Relaxed point defects in TiO2 (Pbcn)

Each is one defect in a periodic cell, named by the atoms that it adds and removes. Nearby atoms may have rearranged, and its site needn't be the most stable one. Unless it was free, the lattice is the bulk crystal's, which may come from another functional.

O in place of one Ti atom (O65Ti31, charge -6), loosely relaxed in r2SCAN:
96
Lattice="9.0908 -5.5134 0 9.0908 5.5134 0 0 -5.5134 9.7874" pbc="T T T"
O 7.815 -3.252 0.348
O 12.421 -3.395 0.416
O 3.448 -0.65 0.393
O 8.04 -0.608 0.41
O 12.57 -0.64 0.433
O 7.79 2.069 0.411
O 12.292 2.145 0.438
O 8.991 4.167 0.808
Ti 6.855 -1.916 1.142
Ti 1.949 -1.727 1.146
Ti 16.209 -1.607 1.098
Ti 9.05 0.924 1.229
Ti 13.536 0.979 1.235
Ti 11.308 -1.919 1.323
Ti 4.6 0.95 1.252
O 5.572 -0.632 2.029
O 10.117 -0.616 2.036
O 14.719 -0.605 2.028
O 10.274 2.143 2.041
O 5.748 -3.396 2.054
O 10.403 -3.302 2.143
O 5.783 2.132 2.052
O 1.362 -0.559 2.428
O 3.327 -2.117 2.843
O 8.04 0.667 2.85
O 12.673 -4.818 2.875
O 7.859 -2.086 2.854
O 12.46 -2.071 2.879
O 16.937 -2.061 2.889
O 12.575 0.658 2.878
O 7.974 -4.9 2.997
Ti 9.09 -6.296 3.605
Ti 6.857 -3.682 3.637
Ti 11.34 -3.726 3.641
Ti 4.56 -0.953 3.619
Ti 13.73 -0.91 3.612
Ti 6.809 1.881 3.642
Ti 9.107 -0.945 3.672
Ti 11.393 1.932 3.665
O 10.163 0.661 4.428
O 5.582 -4.833 4.503
O 5.778 -2.062 4.519
O 10.334 -2.088 4.502
O 14.875 -2.082 4.523
O 5.622 0.683 4.505
O 10.119 -4.817 4.602
O 1.23 -2.117 4.559
O 12.605 -6.153 5.277
O 3.329 -3.395 5.3
O 7.852 -3.385 5.313
O 12.432 -3.394 5.292
O 16.98 -3.392 5.267
O 8.064 -0.642 5.26
O 12.618 -0.637 5.293
O 8.067 -6.176 5.39
Ti 11.359 -7.277 6.102
Ti 4.54 -4.61 6.114
Ti 13.659 -4.521 6.125
Ti 11.368 -1.777 6.135
Ti 9.171 0.987 6.061
Ti 6.842 -7.34 6.182
Ti 9.047 -4.548 6.162
Ti 6.839 -1.763 6.158
O 5.605 -6.156 6.948
O 1.271 -3.375 6.935
O 5.762 -3.39 6.933
O 10.324 -3.417 6.913
O 10.145 -0.645 6.872
O 10.133 -6.152 6.994
O 14.919 -3.442 6.961
O 5.613 -0.627 6.986
O 17.215 -4.814 7.579
O 12.422 -7.586 7.738
O 12.553 -4.875 7.682
O 3.515 -4.846 7.727
O 7.857 -2.109 7.744
O 12.493 -2.125 7.683
O 7.883 -7.636 7.768
O 8.024 -4.855 7.787
Ti 6.783 -3.633 8.544
Ti 4.494 -6.454 8.622
Ti 9.083 -6.478 8.587
Ti 13.588 -6.441 8.628
Ti 2.264 -3.694 8.604
Ti 11.353 -3.692 8.567
Ti 15.983 -3.913 8.704
Ti 9.033 -0.739 8.747
O 10.462 -2.113 9.129
O 1.124 -4.881 9.244
O 5.727 -7.608 9.383
O 10.327 -7.606 9.402
O 5.563 -4.851 9.382
O 10.109 -4.851 9.399
O 14.384 -4.714 9.359
O 5.768 -2.09 9.408
O 16.489 -5.679 9.609

O in place of one Ti atom (O65Ti31, charge -1, atomic moments summing to 0.9 μB), loosely relaxed in r2SCAN:
96
Lattice="9.0908 -5.5134 0 9.0908 5.5134 0 0 -5.5134 9.7874" pbc="T T T"
O 7.752 -3.233 0.288
O 17.058 -0.717 0.366
O 3.498 -0.644 0.382
O 8.044 -0.6 0.365
O 12.596 -0.641 0.377
O 7.855 2.093 0.396
O 12.415 2.072 0.376
O 12.333 -3.414 0.467
Ti 6.852 -1.831 1.133
Ti 11.41 -1.767 1.136
Ti 2.279 -1.847 1.189
Ti 15.92 -1.806 1.229
Ti 4.562 0.924 1.217
Ti 9.093 0.944 1.196
Ti 13.665 0.952 1.201
O 9.086 -4.284 1.81
O 5.788 -3.413 2.04
O 10.118 -0.705 2.027
O 14.662 -0.651 2.044
O 5.546 -0.638 2.04
O 1.148 -0.824 2.139
O 10.35 2.039 2.052
O 5.761 2.089 2.052
O 10.035 -3.459 2.214
O 8.255 -4.723 2.826
O 3.356 -2.163 2.85
O 12.325 -2.151 2.821
O 7.821 -2.063 2.833
O 16.951 -2.099 2.843
O 12.598 0.612 2.824
O 8.062 0.652 2.83
O 12.564 -4.87 2.856
Ti 9.198 -6.546 3.644
Ti 13.597 -0.975 3.64
Ti 4.515 -0.933 3.627
Ti 6.706 -3.537 3.721
Ti 9.104 -0.948 3.654
Ti 6.825 1.797 3.657
Ti 11.385 1.774 3.666
Ti 11.44 -3.725 3.823
O 5.598 -4.86 4.453
O 10.18 -4.918 4.516
O 1.252 -2.169 4.524
O 5.769 -2.107 4.501
O 10.319 -2.125 4.499
O 14.853 -2.105 4.461
O 10.135 0.629 4.483
O 5.591 0.652 4.49
O 8.048 -6.138 5.237
O 12.599 -6.177 5.286
O 3.328 -3.417 5.292
O 7.874 -3.391 5.281
O 12.435 -3.412 5.314
O 16.95 -3.403 5.269
O 12.594 -0.651 5.267
O 8.045 -0.646 5.271
Ti 6.813 -7.292 6.063
Ti 11.407 -7.33 6.15
Ti 4.554 -4.571 6.114
Ti 9.081 -4.588 6.098
Ti 11.316 -1.76 6.137
Ti 9.09 0.956 6.123
Ti 13.713 -4.583 6.151
Ti 6.915 -1.813 6.183
O 5.587 -6.152 6.912
O 10.13 -6.174 6.938
O 1.234 -3.409 6.94
O 5.798 -3.407 6.927
O 10.325 -3.419 6.917
O 14.862 -3.376 6.904
O 10.1 -0.653 6.902
O 5.612 -0.638 6.937
O 7.852 -7.594 7.676
O 12.427 -7.606 7.736
O 8.052 -4.87 7.718
O 12.606 -4.864 7.727
O 17.138 -4.853 7.721
O 3.516 -4.849 7.707
O 7.863 -2.11 7.746
O 12.377 -2.1 7.727
Ti 9.082 -6.481 8.542
Ti 13.677 -6.469 8.535
Ti 4.504 -6.436 8.54
Ti 11.356 -3.713 8.538
Ti 2.235 -3.737 8.602
Ti 6.826 -3.694 8.553
Ti 15.935 -3.67 8.593
Ti 9.107 -0.819 8.724
O 5.708 -7.584 9.347
O 1.124 -4.938 9.273
O 10.305 -7.643 9.388
O 10.142 -4.887 9.37
O 14.673 -4.872 9.383
O 5.57 -4.844 9.379
O 5.752 -2.13 9.379
O 10.315 -2.147 9.387

O in place of one Ti atom (O65Ti31, charge -3, atomic moments summing to 0.9 μB), loosely relaxed in r2SCAN:
96
Lattice="9.0908 -5.5134 0 9.0908 5.5134 0 0 -5.5134 9.7874" pbc="T T T"
O 7.771 -3.247 0.291
O 12.435 -3.411 0.39
O 12.624 -0.651 0.391
O 17.069 -0.735 0.362
O 3.507 -0.646 0.372
O 8.069 -0.604 0.357
O 7.873 2.085 0.377
O 12.408 2.094 0.375
Ti 6.862 -1.828 1.095
Ti 2.266 -1.802 1.2
Ti 15.923 -1.829 1.218
Ti 4.584 0.932 1.204
Ti 9.12 0.948 1.201
Ti 13.611 0.915 1.173
Ti 11.326 -1.903 1.276
O 5.737 -3.393 2.02
O 14.697 -0.651 2.039
O 5.563 -0.641 2.019
O 10.137 -0.627 2.025
O 5.79 2.082 2.047
O 10.353 2.082 2.047
O 10.438 -3.309 2.089
O 1.103 -0.762 2.121
O 8.195 -4.298 2.318
O 12.609 -4.874 2.824
O 16.996 -2.18 2.822
O 3.339 -2.131 2.843
O 7.802 -1.956 2.838
O 12.605 0.633 2.825
O 8.076 0.67 2.822
O 12.463 -2.086 2.858
O 7.766 -5.194 3.182
Ti 9.222 -6.599 3.64
Ti 11.333 -3.708 3.607
Ti 6.754 -3.535 3.614
Ti 4.555 -0.925 3.615
Ti 9.095 -0.919 3.654
Ti 13.674 -0.934 3.674
Ti 6.842 1.799 3.671
Ti 11.411 1.787 3.661
O 10.097 -4.899 4.436
O 5.55 -4.82 4.477
O 1.282 -2.18 4.535
O 5.771 -2.093 4.494
O 10.313 -2.109 4.48
O 14.912 -2.097 4.464
O 10.153 0.646 4.479
O 5.597 0.653 4.483
O 7.876 -3.4 5.246
O 8.111 -6.221 5.336
O 12.599 -6.164 5.273
O 3.334 -3.409 5.288
O 12.416 -3.408 5.286
O 16.974 -3.43 5.28
O 12.601 -0.653 5.28
O 8.053 -0.642 5.27
Ti 6.839 -7.332 6.111
Ti 11.434 -7.325 6.149
Ti 4.579 -4.564 6.094
Ti 9.071 -4.578 6.056
Ti 13.64 -4.537 6.105
Ti 11.341 -1.807 6.087
Ti 9.129 0.929 6.132
Ti 6.859 -1.782 6.172
O 5.602 -6.154 6.91
O 10.172 -6.167 6.938
O 1.25 -3.414 6.934
O 5.806 -3.4 6.918
O 10.324 -3.431 6.91
O 14.87 -3.389 6.904
O 10.121 -0.674 6.887
O 5.601 -0.637 6.938
O 7.883 -7.608 7.707
O 12.449 -7.61 7.722
O 3.528 -4.855 7.712
O 8.067 -4.863 7.707
O 12.601 -4.853 7.725
O 17.153 -4.859 7.723
O 7.866 -2.103 7.725
O 12.387 -2.1 7.722
Ti 9.139 -6.47 8.534
Ti 4.509 -6.423 8.521
Ti 6.855 -3.685 8.536
Ti 11.361 -3.693 8.528
Ti 13.646 -6.455 8.595
Ti 2.26 -3.729 8.604
Ti 15.946 -3.679 8.595
Ti 9.112 -0.811 8.707
O 5.725 -7.583 9.33
O 1.136 -4.933 9.26
O 10.343 -7.62 9.363
O 5.605 -4.857 9.36
O 10.15 -4.868 9.36
O 14.682 -4.864 9.375
O 5.773 -2.131 9.376
O 10.321 -2.132 9.387

O in place of one Ti atom (O65Ti31, charge -5, atomic moments summing to 0.9 μB), loosely relaxed in r2SCAN:
96
Lattice="9.0908 -5.5134 0 9.0908 5.5134 0 0 -5.5134 9.7874" pbc="T T T"
O 7.815 -3.253 0.341
O 12.416 -3.411 0.411
O 3.524 -0.629 0.391
O 8.051 -0.605 0.405
O 12.581 -0.649 0.434
O 7.828 2.095 0.394
O 12.35 2.127 0.433
O 8.688 4.431 0.839
Ti 16.005 -1.702 1.14
Ti 6.878 -1.903 1.157
Ti 2.238 -1.752 1.191
Ti 13.568 0.947 1.249
Ti 4.605 0.956 1.24
Ti 9.078 0.954 1.224
Ti 11.303 -1.923 1.311
O 5.769 -3.405 2.049
O 5.594 -0.62 2.04
O 10.125 -0.618 2.035
O 14.697 -0.615 2.046
O 10.295 2.141 2.046
O 5.802 2.151 2.036
O 10.411 -3.31 2.144
O 1.36 -0.649 2.317
O 3.388 -2.139 2.845
O 8.052 0.663 2.844
O 12.67 -4.822 2.86
O 7.866 -2.094 2.854
O 12.459 -2.074 2.882
O 16.928 -2.098 2.895
O 12.573 0.656 2.877
O 7.99 -4.902 3.011
Ti 9.087 -6.316 3.538
Ti 6.854 -3.688 3.644
Ti 11.352 -3.715 3.641
Ti 4.595 -0.934 3.637
Ti 9.109 -0.95 3.66
Ti 13.683 -0.92 3.674
Ti 6.838 1.859 3.654
Ti 11.364 1.903 3.662
O 10.162 0.653 4.444
O 5.58 -4.834 4.503
O 1.243 -2.11 4.528
O 5.791 -2.066 4.522
O 10.333 -2.089 4.508
O 14.873 -2.088 4.519
O 5.615 0.683 4.509
O 10.142 -4.839 4.569
O 12.611 -6.145 5.278
O 3.324 -3.387 5.295
O 7.865 -3.39 5.318
O 12.427 -3.386 5.31
O 16.977 -3.401 5.275
O 8.065 -0.643 5.256
O 12.608 -0.635 5.304
O 8.084 -6.19 5.356
Ti 11.356 -7.272 6.084
Ti 4.535 -4.569 6.11
Ti 9.062 -4.571 6.13
Ti 13.651 -4.519 6.135
Ti 11.346 -1.786 6.145
Ti 9.166 0.967 6.082
Ti 6.863 -7.342 6.153
Ti 6.841 -1.757 6.159
O 5.611 -6.151 6.937
O 1.261 -3.382 6.922
O 5.777 -3.386 6.928
O 10.312 -3.401 6.943
O 10.127 -0.656 6.887
O 10.137 -6.154 6.984
O 14.9 -3.416 6.957
O 5.608 -0.626 6.984
O 17.191 -4.815 7.607
O 12.412 -7.583 7.727
O 12.54 -4.853 7.703
O 3.529 -4.838 7.725
O 7.861 -2.1 7.749
O 12.439 -2.098 7.73
O 7.88 -7.626 7.756
O 8.037 -4.858 7.767
Ti 6.806 -3.649 8.539
Ti 9.086 -6.471 8.586
Ti 4.559 -6.443 8.558
Ti 13.56 -6.433 8.609
Ti 2.25 -3.701 8.599
Ti 11.336 -3.663 8.576
Ti 15.964 -3.835 8.684
Ti 9.001 -0.756 8.743
O 1.112 -4.898 9.22
O 14.414 -4.716 9.348
O 10.402 -2.103 9.326
O 5.743 -7.6 9.376
O 10.328 -7.611 9.395
O 5.595 -4.852 9.377
O 10.123 -4.849 9.396
O 5.716 -2.132 9.392
O 16.406 -5.721 9.615

Ti in place of one O atom (O63Ti33, charge +2), loosely relaxed in r2SCAN:
96
Lattice="9.0908 -5.5134 0 9.0908 5.5134 0 0 -5.5134 9.7874" pbc="T T T"
O 12.385 -3.414 0.417
O 7.823 -3.339 0.366
O 17.092 -0.68 0.361
O 8.044 -0.637 0.391
O 12.648 -0.644 0.376
O 7.857 2.098 0.4
O 12.405 2.053 0.363
O 3.472 -0.647 0.451
Ti 8.764 -4.688 1.214
Ti 6.829 -1.821 1.205
Ti 11.405 -1.742 1.227
Ti 4.762 0.895 1.197
Ti 9.052 0.914 1.217
Ti 13.673 0.921 1.22
Ti 11.357 3.437 1.215
Ti 11.328 -4.817 1.276
Ti 15.868 -1.868 1.256
O 1.032 -0.669 2.014
O 5.77 -3.395 2.053
O 10.106 -0.69 2.06
O 5.613 -0.63 2.066
O 14.688 -0.64 2.058
O 10.322 2.043 2.076
O 5.802 2.155 2.099
O 12.539 -4.816 2.835
O 3.319 -2.114 2.85
O 7.87 -2.121 2.834
O 16.98 -2.097 2.845
O 12.599 0.644 2.834
O 8.008 -4.855 2.902
O 12.375 -2.072 2.866
O 8.044 0.644 2.855
Ti 9.094 -6.462 3.7
Ti 6.765 -3.671 3.699
Ti 4.526 -0.948 3.676
Ti 9.071 -0.947 3.656
Ti 13.641 -0.94 3.687
Ti 6.849 1.824 3.715
Ti 11.389 1.76 3.723
Ti 11.382 -3.577 3.847
O 5.573 -4.848 4.519
O 10.133 -4.849 4.471
O 1.243 -2.112 4.488
O 5.767 -2.09 4.497
O 10.311 -2.109 4.511
O 14.885 -2.086 4.502
O 10.131 0.638 4.513
O 5.581 0.662 4.48
O 8.067 -6.151 5.294
O 12.597 -6.119 5.275
O 3.319 -3.38 5.309
O 7.851 -3.376 5.294
O 16.958 -3.376 5.307
O 12.489 -3.328 5.337
O 8.043 -0.624 5.301
O 12.583 -0.607 5.294
Ti 6.809 -7.277 6.128
Ti 11.348 -7.265 6.073
Ti 9.08 -4.551 6.095
Ti 13.68 -4.572 6.121
Ti 4.547 -4.542 6.146
Ti 6.831 -1.792 6.112
Ti 9.064 0.948 6.108
Ti 11.396 -1.744 6.173
O 5.563 -6.146 6.949
O 10.145 -6.135 6.943
O 1.203 -3.355 6.915
O 5.78 -3.376 6.947
O 10.328 -3.388 6.912
O 14.874 -3.37 6.934
O 5.615 -0.619 6.941
O 10.137 -0.607 6.959
O 7.85 -7.598 7.737
O 12.403 -7.601 7.722
O 8.062 -4.856 7.719
O 12.608 -4.875 7.718
O 7.88 -2.102 7.733
O 3.488 -4.848 7.763
O 17.166 -4.846 7.76
O 12.387 -2.107 7.756
Ti 2.27 -3.57 8.44
Ti 11.346 -3.756 8.496
Ti 6.864 -3.685 8.528
Ti 15.895 -3.678 8.523
Ti 9.107 -0.952 8.537
Ti 9.102 -6.463 8.564
Ti 13.681 -6.454 8.56
Ti 4.537 -6.444 8.562
O 5.64 -4.884 9.347
O 5.742 -7.608 9.398
O 10.312 -7.612 9.421
O 10.133 -4.872 9.394
O 14.697 -4.864 9.378
O 5.769 -2.133 9.399
O 10.311 -2.116 9.381
O 1.076 -4.802 9.456

Ti in place of one O atom (O63Ti33, charge +4, atomic moments summing to 1.6 μB), loosely relaxed in r2SCAN:
96
Lattice="9.0908 -5.5134 0 9.0908 5.5134 0 0 -5.5134 9.7874" pbc="T T T"
O 17.068 -0.682 0.346
O 7.81 -3.32 0.361
O 3.447 -0.645 0.445
O 8.044 -0.635 0.385
O 12.643 -0.61 0.36
O 7.849 2.1 0.402
O 12.413 2.051 0.352
O 12.344 -3.429 0.479
Ti 8.694 -4.693 1.164
Ti 6.825 -1.798 1.217
Ti 11.448 -1.672 1.184
Ti 2.232 0.589 1.24
Ti 4.809 0.935 1.199
Ti 9.032 0.896 1.201
Ti 13.702 0.938 1.238
Ti 11.345 3.329 1.229
Ti 15.862 -1.871 1.266
O 1.025 -0.672 2.015
O 5.776 -3.378 2.057
O 10.115 -0.702 2.06
O 5.59 -0.606 2.059
O 14.679 -0.637 2.054
O 10.312 2.024 2.095
O 5.798 2.164 2.111
O 12.504 -4.806 2.805
O 3.314 -2.122 2.841
O 7.877 -2.114 2.827
O 12.346 -2.113 2.847
O 16.979 -2.094 2.847
O 12.594 0.633 2.83
O 8.026 -4.845 2.879
O 8.046 0.64 2.854
Ti 9.097 -6.467 3.703
Ti 6.768 -3.679 3.704
Ti 4.525 -0.965 3.677
Ti 9.083 -0.947 3.661
Ti 13.627 -0.943 3.689
Ti 6.869 1.816 3.73
Ti 11.394 1.743 3.753
Ti 11.456 -3.594 3.919
O 5.573 -4.856 4.513
O 10.143 -4.842 4.468
O 1.245 -2.113 4.492
O 5.768 -2.095 4.491
O 10.333 -2.12 4.506
O 14.88 -2.082 4.498
O 10.13 0.63 4.531
O 5.575 0.662 4.469
O 8.068 -6.134 5.285
O 12.595 -6.11 5.258
O 3.323 -3.37 5.316
O 7.857 -3.371 5.288
O 16.957 -3.364 5.31
O 8.049 -0.62 5.307
O 12.581 -0.604 5.29
O 12.486 -3.329 5.367
Ti 6.808 -7.261 6.115
Ti 11.351 -7.258 6.069
Ti 9.092 -4.552 6.088
Ti 13.725 -4.606 6.13
Ti 6.853 -1.812 6.091
Ti 9.055 0.955 6.126
Ti 4.555 -4.535 6.154
Ti 11.38 -1.715 6.182
O 10.152 -6.125 6.942
O 5.784 -3.372 6.949
O 10.323 -3.372 6.911
O 14.868 -3.361 6.924
O 1.204 -3.347 6.93
O 5.625 -0.62 6.934
O 5.559 -6.138 6.956
O 10.134 -0.587 6.983
O 7.845 -7.592 7.732
O 12.408 -7.601 7.736
O 8.065 -4.858 7.718
O 12.619 -4.881 7.706
O 7.876 -2.112 7.733
O 3.489 -4.843 7.768
O 17.158 -4.844 7.769
O 12.378 -2.103 7.755
Ti 2.279 -3.554 8.427
Ti 9.104 -6.463 8.547
Ti 13.714 -6.449 8.546
Ti 11.348 -3.77 8.469
Ti 6.875 -3.687 8.521
Ti 15.882 -3.659 8.508
Ti 9.106 -0.98 8.53
Ti 4.535 -6.457 8.552
O 5.734 -7.597 9.402
O 10.331 -7.605 9.437
O 5.623 -4.874 9.361
O 10.138 -4.875 9.395
O 14.7 -4.859 9.382
O 5.753 -2.138 9.413
O 10.304 -2.122 9.395
O 1.051 -4.789 9.485

Ti in place of one O atom (O63Ti33, charge +6), loosely relaxed in r2SCAN:
96
Lattice="9.0908 -5.5134 0 9.0908 5.5134 0 0 -5.5134 9.7874" pbc="T T T"
O 17.012 -0.705 0.298
O 12.661 -0.588 0.35
O 12.421 2.034 0.34
O 7.8 -3.333 0.368
O 3.456 -0.701 0.43
O 8.041 -0.642 0.381
O 7.827 2.092 0.41
O 12.284 -3.478 0.545
Ti 8.599 -4.77 1.099
Ti 2.306 0.434 1.127
Ti 6.829 -1.806 1.23
Ti 11.467 -1.605 1.175
Ti 8.999 0.869 1.192
Ti 13.731 0.931 1.249
Ti 4.895 0.98 1.234
Ti 11.332 3.204 1.225
Ti 15.852 -1.887 1.286
O 1.009 -0.565 1.999
O 5.773 -3.362 2.06
O 10.112 -0.71 2.07
O 5.578 -0.583 2.052
O 14.682 -0.631 2.058
O 10.282 2.011 2.123
O 5.803 2.189 2.163
O 12.47 -4.805 2.729
O 8.031 -4.833 2.837
O 3.292 -2.128 2.826
O 7.877 -2.108 2.83
O 12.327 -2.138 2.839
O 16.993 -2.085 2.841
O 12.586 0.624 2.822
O 8.04 0.635 2.864
Ti 9.096 -6.455 3.712
Ti 6.768 -3.685 3.703
Ti 4.509 -0.98 3.667
Ti 9.083 -0.943 3.681
Ti 13.622 -0.942 3.702
Ti 11.397 1.725 3.78
Ti 6.899 1.808 3.774
Ti 11.51 -3.595 3.966
O 5.566 -4.853 4.509
O 10.147 -4.823 4.455
O 1.243 -2.102 4.489
O 5.757 -2.097 4.483
O 10.353 -2.132 4.503
O 14.889 -2.075 4.503
O 5.569 0.662 4.459
O 10.129 0.623 4.554
O 12.586 -6.084 5.232
O 8.071 -6.109 5.27
O 7.854 -3.363 5.274
O 3.321 -3.349 5.321
O 16.974 -3.347 5.33
O 8.05 -0.615 5.322
O 12.58 -0.593 5.292
O 12.498 -3.314 5.393
Ti 6.829 -7.254 6.104
Ti 11.347 -7.235 6.058
Ti 13.75 -4.619 6.137
Ti 9.097 -4.536 6.081
Ti 6.846 -1.823 6.068
Ti 4.548 -4.52 6.156
Ti 11.377 -1.698 6.183
Ti 9.065 0.961 6.153
O 5.573 -6.122 6.947
O 10.157 -6.103 6.94
O 1.206 -3.326 6.946
O 10.314 -3.347 6.915
O 14.87 -3.348 6.917
O 5.635 -0.618 6.929
O 5.777 -3.367 6.953
O 10.148 -0.566 7.007
O 7.852 -7.591 7.732
O 12.414 -7.59 7.74
O 8.064 -4.862 7.715
O 12.624 -4.886 7.696
O 7.865 -2.139 7.726
O 17.166 -4.853 7.788
O 3.491 -4.836 7.783
O 12.377 -2.102 7.755
Ti 11.35 -3.784 8.444
Ti 2.301 -3.514 8.415
Ti 4.574 -6.479 8.499
Ti 9.115 -6.462 8.54
Ti 13.749 -6.44 8.547
Ti 6.869 -3.701 8.512
Ti 15.879 -3.644 8.487
Ti 9.09 -1.026 8.486
O 5.742 -7.595 9.4
O 5.599 -4.875 9.382
O 10.136 -4.869 9.403
O 14.711 -4.857 9.381
O 5.727 -2.16 9.439
O 10.289 -2.109 9.417
O 10.349 -7.591 9.463
O 10.097 -10.238 9.573

Ti in place of one O atom (O63Ti33, charge +3, atomic moments summing to 0.9 μB), loosely relaxed in r2SCAN:
96
Lattice="9.0908 -5.5134 0 9.0908 5.5134 0 0 -5.5134 9.7874" pbc="T T T"
O 12.383 -3.439 0.437
O 7.813 -3.317 0.355
O 3.463 -0.66 0.449
O 17.101 -0.656 0.369
O 8.041 -0.632 0.391
O 12.647 -0.647 0.375
O 12.409 2.044 0.357
O 7.857 2.108 0.403
Ti 8.741 -4.638 1.214
Ti 6.821 -1.812 1.205
Ti 11.407 -1.74 1.221
Ti 2.241 0.646 1.249
Ti 4.82 0.935 1.21
Ti 9.042 0.906 1.211
Ti 13.684 0.912 1.228
Ti 11.359 3.371 1.216
Ti 15.885 -1.84 1.255
O 1.04 -0.666 2.009
O 5.768 -3.39 2.052
O 10.108 -0.691 2.059
O 5.601 -0.61 2.06
O 14.689 -0.637 2.063
O 10.318 2.037 2.086
O 5.811 2.171 2.105
O 12.531 -4.815 2.807
O 3.319 -2.122 2.846
O 7.866 -2.119 2.825
O 16.986 -2.095 2.846
O 12.597 0.636 2.835
O 8.016 -4.851 2.897
O 12.371 -2.088 2.861
O 8.043 0.644 2.854
Ti 9.098 -6.463 3.699
Ti 6.756 -3.673 3.7
Ti 4.522 -0.954 3.675
Ti 9.074 -0.955 3.652
Ti 13.634 -0.946 3.691
Ti 11.394 1.747 3.74
Ti 6.864 1.822 3.734
Ti 11.391 -3.59 3.85
O 5.573 -4.851 4.521
O 10.134 -4.852 4.475
O 1.244 -2.114 4.487
O 5.765 -2.09 4.494
O 10.313 -2.117 4.509
O 14.886 -2.086 4.502
O 10.132 0.629 4.52
O 5.576 0.664 4.475
O 8.068 -6.145 5.29
O 12.592 -6.115 5.261
O 3.321 -3.376 5.313
O 7.847 -3.371 5.292
O 16.961 -3.372 5.312
O 12.477 -3.332 5.334
O 8.044 -0.622 5.301
O 12.583 -0.609 5.296
Ti 6.809 -7.267 6.126
Ti 11.345 -7.261 6.072
Ti 9.075 -4.551 6.088
Ti 13.686 -4.579 6.121
Ti 6.832 -1.792 6.105
Ti 9.062 0.938 6.114
Ti 4.553 -4.539 6.151
Ti 11.389 -1.741 6.169
O 10.146 -6.134 6.945
O 1.205 -3.357 6.919
O 10.322 -3.386 6.911
O 14.868 -3.364 6.928
O 5.614 -0.616 6.937
O 5.561 -6.139 6.957
O 5.78 -3.37 6.952
O 10.139 -0.605 6.973
O 7.845 -7.595 7.735
O 12.405 -7.603 7.727
O 8.06 -4.856 7.72
O 12.607 -4.881 7.713
O 7.877 -2.101 7.738
O 3.49 -4.847 7.766
O 17.164 -4.846 7.764
O 12.383 -2.109 7.754
Ti 2.272 -3.564 8.425
Ti 11.34 -3.766 8.481
Ti 6.875 -3.676 8.524
Ti 15.885 -3.674 8.511
Ti 9.108 -0.959 8.541
Ti 4.527 -6.454 8.557
Ti 9.103 -6.466 8.559
Ti 13.69 -6.451 8.561
O 5.735 -7.603 9.396
O 10.321 -7.614 9.419
O 5.632 -4.875 9.363
O 10.133 -4.876 9.396
O 14.698 -4.861 9.381
O 5.771 -2.128 9.411
O 10.308 -2.122 9.386
O 1.07 -4.795 9.47

Ti in place of one O atom (O63Ti33, charge +1, atomic moments summing to 0.9 μB), loosely relaxed in r2SCAN:
96
Lattice="9.0908 -5.5134 0 9.0908 5.5134 0 0 -5.5134 9.7874" pbc="T T T"
O 12.393 -3.399 0.428
O 7.824 -3.343 0.363
O 17.078 -0.686 0.364
O 3.482 -0.624 0.425
O 8.048 -0.639 0.393
O 12.645 -0.641 0.375
O 7.858 2.098 0.404
O 12.415 2.062 0.363
Ti 8.767 -4.691 1.219
Ti 2.258 -2.033 1.22
Ti 6.832 -1.824 1.203
Ti 11.403 -1.755 1.221
Ti 4.767 0.893 1.193
Ti 9.062 0.921 1.224
Ti 13.656 0.928 1.212
Ti 11.32 -4.814 1.28
Ti 15.865 -1.867 1.258
O 1.009 -0.655 2.036
O 5.772 -3.396 2.051
O 10.105 -0.69 2.059
O 5.624 -0.636 2.061
O 14.685 -0.641 2.057
O 10.315 2.045 2.082
O 5.802 2.153 2.103
O 12.563 -4.82 2.829
O 7.876 -2.125 2.831
O 16.972 -2.098 2.849
O 12.6 0.645 2.836
O 8 -4.855 2.911
O 3.324 -2.111 2.855
O 12.369 -2.071 2.869
O 8.041 0.645 2.855
Ti 9.091 -6.468 3.705
Ti 6.76 -3.666 3.696
Ti 4.527 -0.94 3.669
Ti 9.076 -0.947 3.654
Ti 13.638 -0.939 3.684
Ti 6.848 1.823 3.714
Ti 11.385 1.773 3.71
Ti 11.367 -3.588 3.819
O 10.125 -4.854 4.48
O 5.571 -4.85 4.515
O 1.244 -2.113 4.491
O 5.767 -2.086 4.497
O 10.3 -2.112 4.511
O 14.882 -2.086 4.503
O 10.134 0.64 4.505
O 5.584 0.662 4.483
O 8.06 -6.148 5.304
O 12.598 -6.129 5.279
O 3.32 -3.387 5.306
O 7.851 -3.38 5.298
O 16.96 -3.376 5.305
O 12.48 -3.343 5.335
O 8.044 -0.621 5.297
O 12.583 -0.616 5.292
Ti 6.81 -7.282 6.129
Ti 11.353 -7.278 6.087
Ti 9.083 -4.552 6.096
Ti 13.671 -4.575 6.117
Ti 4.549 -4.545 6.143
Ti 6.839 -1.794 6.114
Ti 9.073 0.946 6.106
Ti 11.392 -1.761 6.163
O 5.567 -6.146 6.943
O 10.144 -6.14 6.946
O 1.206 -3.362 6.907
O 5.781 -3.38 6.946
O 10.331 -3.396 6.919
O 14.87 -3.373 6.932
O 5.614 -0.62 6.942
O 10.139 -0.614 6.944
O 7.85 -7.596 7.738
O 12.406 -7.6 7.728
O 8.066 -4.854 7.724
O 12.605 -4.87 7.722
O 7.879 -2.094 7.736
O 3.5 -4.851 7.757
O 17.164 -4.84 7.753
O 12.39 -2.105 7.755
Ti 6.871 -3.674 8.53
Ti 11.353 -3.74 8.514
Ti 15.891 -3.678 8.524
Ti 2.273 -3.595 8.454
Ti 9.118 -0.928 8.55
Ti 9.103 -6.46 8.565
Ti 13.681 -6.453 8.557
Ti 4.54 -6.446 8.566
O 5.65 -4.883 9.34
O 5.75 -7.61 9.393
O 10.308 -7.615 9.416
O 10.136 -4.872 9.396
O 14.7 -4.862 9.375
O 5.765 -2.133 9.402
O 10.308 -2.115 9.377
O 1.062 -4.816 9.454
